Relaxed structures from a DFT study of monolayer WS2 on a polar monolayer of CuBiP2S6; 2×2 on 1×1 cells, the polar layer strained to fit

They can include metastable forms, forms that only their symmetry keeps from distorting, and reference structures, such as a clean host or a free molecule. Many lattices were held, and may come from another functional.

A free-standing sheet (1 Bi, 1 Cu, 2 P and 6 S atoms), relaxed in r2SCAN+rVV10:
10
Lattice="5.4963 -3.1733 0 5.4963 3.1733 0 0 0 18" pbc="T T F"
S 5.325 -1.237 7.286
S 1.763 -0.82 7.286
S 3.905 2.057 7.286
P 0 0 7.837
Bi 7.328 0 8.752
P 0 0 10.083
Cu 3.664 0 10.331
S 7.186 -2.181 10.709
S 9.289 0.967 10.709
S 5.51 1.214 10.709

A free-standing sheet (1 Bi, 1 Cu, 2 P and 6 S atoms), relaxed in rev-vdW-DF2:
10
Lattice="5.4909 -3.1702 0 5.4909 3.1702 0 0 0 18" pbc="T T F"
S 5.269 -1.22 7.272
S 1.8 -0.783 7.272
S 3.913 2.003 7.272
P 0 0 7.816
Bi 7.321 0 8.719
P 0 0 10.081
Cu 3.661 0 10.369
S 7.178 -2.141 10.723
S 9.247 0.946 10.723
S 5.539 1.195 10.723

A free-standing sheet (1 Bi, 1 Cu, 2 P, 14 S and 4 W atoms), loosely relaxed in rev-vdW-DF2:
22
Lattice="5.4909 -3.1702 0 5.4909 3.1702 0 0 0 24" pbc="T T F"
S 5.752 -1.181 7.034
S 9.128 -0.769 7.034
S 7.083 1.949 7.034
P 7.321 0 7.573
Bi 3.661 0 8.462
P 7.321 0 9.842
Cu 0 0 10.169
S 7.388 -1.98 10.481
S 5.572 0.932 10.481
S 9.003 1.048 10.481
S 6.398 -1.581 13.818
S 3.661 0 13.807
S 9.152 -0.008 13.818
S 6.413 1.59 13.818
W 2.75 -1.586 15.394
W 0 0 15.398
W 5.49 0.004 15.394
W 2.743 1.582 15.394
S 6.404 -1.582 16.974
S 3.661 0 16.972
S 9.15 -0.003 16.974
S 6.41 1.586 16.974

A free-standing sheet (1 Bi, 1 Cu, 2 P, 14 S and 4 W atoms), loosely relaxed in rev-vdW-DF2:
22
Lattice="5.4909 -3.1702 0 5.4909 3.1702 0 0 0 24" pbc="T T F"
S 5.742 -1.169 7.083
S 9.123 -0.783 7.083
S 7.098 1.952 7.083
P 7.321 0 7.623
Bi 3.661 0 8.533
P 7.321 0 9.886
Cu 0 0 10.211
S 7.374 -1.971 10.541
S 5.588 0.939 10.541
S 9.001 1.031 10.541
S 4.586 -1.581 13.768
S 1.829 -0.011 13.768
S 7.321 0 13.764
S 4.567 1.592 13.768
W 6.411 -1.587 15.346
W 3.661 0 15.345
W 9.151 0.005 15.346
W 6.402 1.582 15.346
S 4.579 -1.583 16.924
S 1.831 -0.004 16.924
S 7.321 0 16.925
S 4.572 1.587 16.924

A free-standing sheet (1 Bi, 1 Cu, 2 P, 14 S and 4 W atoms), loosely relaxed in rev-vdW-DF2:
22
Lattice="5.4909 -3.1702 0 5.4909 3.1702 0 0 0 24" pbc="T T F"
S 5.745 -1.172 6.982
S 9.124 -0.779 6.982
S 7.094 1.95 6.982
P 7.321 0 7.524
Bi 3.661 0 8.421
P 7.321 0 9.793
Cu 0 0 10.116
S 7.373 -1.978 10.432
S 5.583 0.944 10.432
S 9.008 1.034 10.432
S 2.739 -1.581 13.861
S 0 0 13.852
S 5.491 -0.008 13.861
S 2.752 1.589 13.861
W 4.573 -1.587 15.438
W 1.83 0.004 15.438
W 7.321 0 15.44
W 4.579 1.583 15.438
S 2.743 -1.583 17.017
S 0 0 17.015
S 5.49 -0.003 17.017
S 2.749 1.586 17.017

A free-standing sheet (1 Bi, 1 Cu, 2 P, 14 S and 4 W atoms), loosely relaxed in rev-vdW-DF2:
22
Lattice="5.4909 -3.1702 0 5.4909 3.1702 0 0 0 24" pbc="T T F"
S 5.745 -1.17 6.986
S 9.123 -0.78 6.986
S 7.096 1.95 6.986
P 7.321 0 7.53
Bi 3.661 0 8.424
P 7.321 0 9.797
Cu 0 0 10.137
S 7.373 -1.977 10.438
S 5.583 0.944 10.438
S 9.007 1.034 10.438
S 0 0 13.847
S 2.74 -1.581 13.856
S 5.49 -0.007 13.856
S 2.752 1.588 13.856
W 6.409 -1.587 15.432
W 3.661 0 15.436
W 9.151 0.003 15.432
W 6.403 1.583 15.432
S 8.238 -1.583 17.012
S 0 0 17.009
S 5.492 -0.003 17.012
S 8.233 1.586 17.012

A free-standing sheet (1 Bi, 1 Cu, 2 P, 14 S and 4 W atoms), loosely relaxed in rev-vdW-DF2:
22
Lattice="5.4909 -3.1702 0 5.4909 3.1702 0 0 0 24" pbc="T T F"
S 5.753 -1.182 7.025
S 9.129 -0.768 7.025
S 7.082 1.949 7.025
P 7.321 0 7.564
Bi 3.661 0 8.451
P 7.321 0 9.833
Cu 0 0 10.161
S 7.389 -1.981 10.47
S 5.572 0.932 10.47
S 9.003 1.049 10.47
S 6.398 -1.582 13.826
S 3.661 0 13.816
S 9.153 -0.008 13.826
S 6.413 1.591 13.826
W 4.572 -1.586 15.403
W 1.832 0.004 15.403
W 7.321 0 15.403
W 4.579 1.582 15.403
S 6.403 -1.583 16.981
S 3.661 0 16.981
S 9.151 -0.004 16.981
S 6.409 1.587 16.981

A free-standing sheet (1 Bi, 1 Cu, 2 P, 14 S and 4 W atoms), relaxed in r2SCAN+rVV10:
22
Lattice="5.4963 -3.1733 0 5.4963 3.1733 0 0 0 24" pbc="T T F"
S 5.738 -1.12 7.08
S 9.093 -0.817 7.08
S 7.154 1.937 7.08
P 7.328 0 7.629
Bi 3.664 0 8.541
P 7.328 0 9.873
Cu 0 0 10.196
S 7.354 -1.956 10.509
S 5.622 0.956 10.509
S 9.009 1 10.509
S 4.588 -1.582 13.79
S 1.832 -0.008 13.79
S 7.328 0 13.787
S 4.573 1.591 13.79
W 8.241 -1.588 15.354
W 0 0 15.355
W 5.497 0.004 15.354
W 8.248 1.584 15.354
S 4.583 -1.585 16.919
S 1.832 -0.003 16.919
S 7.328 0 16.919
S 4.577 1.588 16.919

A free-standing sheet (1 Bi, 1 Cu, 2 P, 14 S and 4 W atoms), loosely relaxed in rev-vdW-DF2:
22
Lattice="5.4909 -3.1702 0 5.4909 3.1702 0 0 0 24" pbc="T T F"
S 3.712 -1.979 7.076
S 1.921 0.945 7.076
S 5.349 1.034 7.076
Cu 7.321 0 7.43
P 3.661 0 7.711
Bi 0 0 9.094
P 3.661 0 9.976
S 2.092 -1.179 10.526
S 5.465 -0.769 10.526
S 3.424 1.947 10.526
S 6.414 -1.59 13.776
S 3.661 0 13.775
S 9.151 0.01 13.776
S 6.398 1.58 13.776
W 2.742 -1.583 15.355
W 0 0 15.355
W 5.491 -0.005 15.355
W 2.75 1.587 15.355
S 6.409 -1.587 16.933
S 3.661 0 16.933
S 9.151 0.004 16.933
S 6.403 1.583 16.933

A free-standing sheet (1 Bi, 1 Cu, 2 P, 14 S and 4 W atoms), loosely relaxed in rev-vdW-DF2:
22
Lattice="5.4909 -3.1702 0 5.4909 3.1702 0 0 0 24" pbc="T T F"
S 3.714 -1.979 7.024
S 1.92 0.943 7.024
S 5.348 1.036 7.024
Cu 7.321 0 7.375
P 3.661 0 7.66
Bi 0 0 9.04
P 3.661 0 9.928
S 2.101 -1.204 10.454
S 5.483 -0.749 10.454
S 3.398 1.953 10.454
S 4.57 -1.591 13.827
S 1.828 0.008 13.827
S 7.321 0 13.821
S 4.584 1.583 13.827
W 6.403 -1.583 15.405
W 3.661 0 15.403
W 9.151 -0.004 15.405
W 6.41 1.586 15.405
S 4.573 -1.586 16.983
S 1.831 0.003 16.983
S 7.321 0 16.983
S 4.578 1.583 16.983

A free-standing sheet (1 Bi, 1 Cu, 2 P, 14 S and 4 W atoms), loosely relaxed in rev-vdW-DF2:
22
Lattice="5.4909 -3.1702 0 5.4909 3.1702 0 0 0 24" pbc="T T F"
S 3.707 -1.975 6.977
S 1.927 0.948 6.977
S 5.348 1.027 6.977
Cu 7.321 0 7.338
P 3.661 0 7.621
Bi 0 0 8.977
P 3.661 0 9.891
S 2.075 -1.161 10.436
S 5.459 -0.792 10.436
S 3.448 1.953 10.436
S 8.231 -1.587 13.869
S 0 0 13.858
S 5.492 0.006 13.869
S 8.241 1.581 13.869
W 4.579 -1.584 15.444
W 1.83 -0.003 15.444
W 7.321 0 15.448
W 4.574 1.587 15.444
S 2.748 -1.585 17.024
S 0 0 17.022
S 5.49 0.002 17.024
S 2.744 1.583 17.024

A free-standing sheet (1 Bi, 1 Cu, 2 P, 14 S and 4 W atoms), loosely relaxed in rev-vdW-DF2:
22
Lattice="5.4909 -3.1702 0 5.4909 3.1702 0 0 0 24" pbc="T T F"
S 3.716 -1.98 7.032
S 1.918 0.942 7.032
S 5.348 1.038 7.032
Cu 7.321 0 7.381
P 3.661 0 7.666
Bi 0 0 9.052
P 3.661 0 9.933
S 2.105 -1.208 10.46
S 5.485 -0.744 10.46
S 3.393 1.951 10.46
S 4.57 -1.59 13.821
S 1.829 0.008 13.821
S 7.321 0 13.813
S 4.583 1.583 13.821
W 2.742 -1.583 15.397
W 0 0 15.402
W 5.491 -0.004 15.397
W 2.749 1.587 15.397
S 4.572 -1.586 16.977
S 1.831 0.003 16.977
S 7.321 0 16.975
S 4.578 1.582 16.977

A free-standing sheet (1 Bi, 1 Cu, 2 P, 14 S and 4 W atoms), loosely relaxed in rev-vdW-DF2:
22
Lattice="5.4909 -3.1702 0 5.4909 3.1702 0 0 0 24" pbc="T T F"
S 3.707 -1.975 6.971
S 1.927 0.947 6.971
S 5.348 1.028 6.971
Cu 7.321 0 7.331
P 3.661 0 7.614
Bi 0 0 8.971
P 3.661 0 9.885
S 2.076 -1.163 10.428
S 5.46 -0.791 10.428
S 3.446 1.954 10.428
S 8.231 -1.587 13.874
S 0 0 13.864
S 5.492 0.006 13.874
S 8.241 1.581 13.874
W 6.403 -1.584 15.451
W 3.661 0 15.451
W 9.152 -0.003 15.451
W 6.408 1.587 15.451
S 2.747 -1.587 17.03
S 0 0 17.029
S 5.491 0.002 17.03
S 2.743 1.584 17.03

A free-standing sheet (1 Bi, 1 Cu, 2 P, 14 S and 4 W atoms), relaxed in r2SCAN+rVV10:
22
Lattice="5.4963 -3.1733 0 5.4963 3.1733 0 0 0 24" pbc="T T F"
S 3.68 -1.961 7.065
S 1.958 0.967 7.065
S 5.355 0.994 7.065
Cu 7.328 0 7.443
P 3.664 0 7.687
Bi 0 0 9.029
P 3.664 0 9.932
S 2.077 -1.12 10.49
S 5.428 -0.815 10.49
S 3.488 1.935 10.49
S 6.419 -1.592 13.807
S 3.664 0 13.806
S 9.162 0.008 13.807
S 6.405 1.584 13.807
W 4.583 -1.585 15.372
W 1.832 -0.004 15.372
W 7.328 0 15.371
W 4.577 1.588 15.372
S 6.415 -1.588 16.936
S 3.664 0 16.937
S 9.16 0.003 16.936
S 6.41 1.585 16.936

A free-standing sheet (1 Bi, 1 Cu, 2 P, 14 S and 4 W atoms), relaxed in rev-vdW-DF2:
22
Lattice="5.4909 -3.1702 0 5.4909 3.1702 0 0 0 24" pbc="T T F"
S 5.743 -1.17 7.079
S 9.123 -0.781 7.079
S 7.097 1.951 7.079
P 7.321 0 7.62
Bi 3.661 0 8.525
P 7.321 0 9.884
Cu 0 0 10.223
S 7.377 -1.971 10.538
S 5.586 0.937 10.538
S 9 1.034 10.538
S 4.583 -1.581 13.77
S 1.831 -0.008 13.77
S 7.321 0 13.766
S 4.569 1.589 13.77
W 8.233 -1.586 15.347
W 0 0 15.348
W 5.492 0.004 15.347
W 8.239 1.583 15.347
S 4.579 -1.583 16.926
S 1.831 -0.003 16.926
S 7.321 0 16.926
S 4.573 1.587 16.926

A free-standing sheet (1 Bi, 1 Cu, 2 P, 14 S and 4 W atoms), relaxed in rev-vdW-DF2:
22
Lattice="5.4909 -3.1702 0 5.4909 3.1702 0 0 0 24" pbc="T T F"
S 3.711 -1.978 7.074
S 1.922 0.946 7.074
S 5.349 1.033 7.074
Cu 7.321 0 7.431
P 3.661 0 7.71
Bi 0 0 9.087
P 3.661 0 9.976
S 2.089 -1.173 10.527
S 5.463 -0.775 10.527
S 3.43 1.948 10.527
S 6.413 -1.591 13.776
S 3.661 0 13.776
S 9.153 0.009 13.776
S 6.398 1.582 13.776
W 4.579 -1.583 15.355
W 1.831 -0.004 15.355
W 7.321 0 15.354
W 4.572 1.587 15.355
S 6.409 -1.586 16.933
S 3.661 0 16.934
S 9.151 0.004 16.933
S 6.403 1.583 16.933

A free-standing sheet (1 Bi, 1 Cu, 2 P and 6 S atoms), relaxed in optB86b-vdW:
10
Lattice="5.4878 -3.1684 0 5.4878 3.1684 0 0 0 18" pbc="T T F"
S 5.267 -1.217 7.275
S 1.8 -0.784 7.275
S 3.909 2.001 7.275
P 0 0 7.816
Bi 7.317 0 8.724
P 0 0 10.079
Cu 3.659 0 10.345
S 7.176 -2.142 10.721
S 9.242 0.949 10.721
S 5.533 1.193 10.721

A free-standing sheet (1 Bi, 1 Cu, 2 P, 14 S and 4 W atoms), relaxed in optB86b-vdW:
22
Lattice="5.4878 -3.1684 0 5.4878 3.1684 0 0 0 24" pbc="T T F"
S 5.738 -1.169 7.077
S 9.119 -0.782 7.077
S 7.094 1.952 7.077
P 7.317 0 7.616
Bi 3.659 0 8.524
P 7.317 0 9.878
Cu 0 0 10.201
S 7.371 -1.972 10.531
S 5.582 0.939 10.531
S 8.997 1.033 10.531
S 4.58 -1.58 13.769
S 1.829 -0.008 13.769
S 7.317 0 13.766
S 4.566 1.588 13.769
W 8.228 -1.586 15.348
W 0 0 15.349
W 5.488 0.004 15.348
W 8.235 1.582 15.348
S 4.576 -1.582 16.927
S 1.83 -0.003 16.927
S 7.317 0 16.927
S 4.57 1.586 16.927

A free-standing sheet (1 Bi, 1 Cu, 2 P, 14 S and 4 W atoms), relaxed in optB86b-vdW:
22
Lattice="5.4878 -3.1684 0 5.4878 3.1684 0 0 0 24" pbc="T T F"
S 3.706 -1.978 7.071
S 1.922 0.948 7.071
S 5.348 1.03 7.071
Cu 7.317 0 7.449
P 3.659 0 7.707
Bi 0 0 9.077
P 3.659 0 9.969
S 2.086 -1.173 10.519
S 5.461 -0.776 10.519
S 3.429 1.949 10.519
S 6.409 -1.59 13.778
S 3.659 0 13.777
S 9.148 0.009 13.778
S 6.394 1.581 13.778
W 4.577 -1.582 15.357
W 1.83 -0.004 15.357
W 7.317 0 15.356
W 4.57 1.586 15.357
S 6.406 -1.585 16.936
S 3.659 0 16.936
S 9.146 0.004 16.936
S 6.4 1.582 16.936
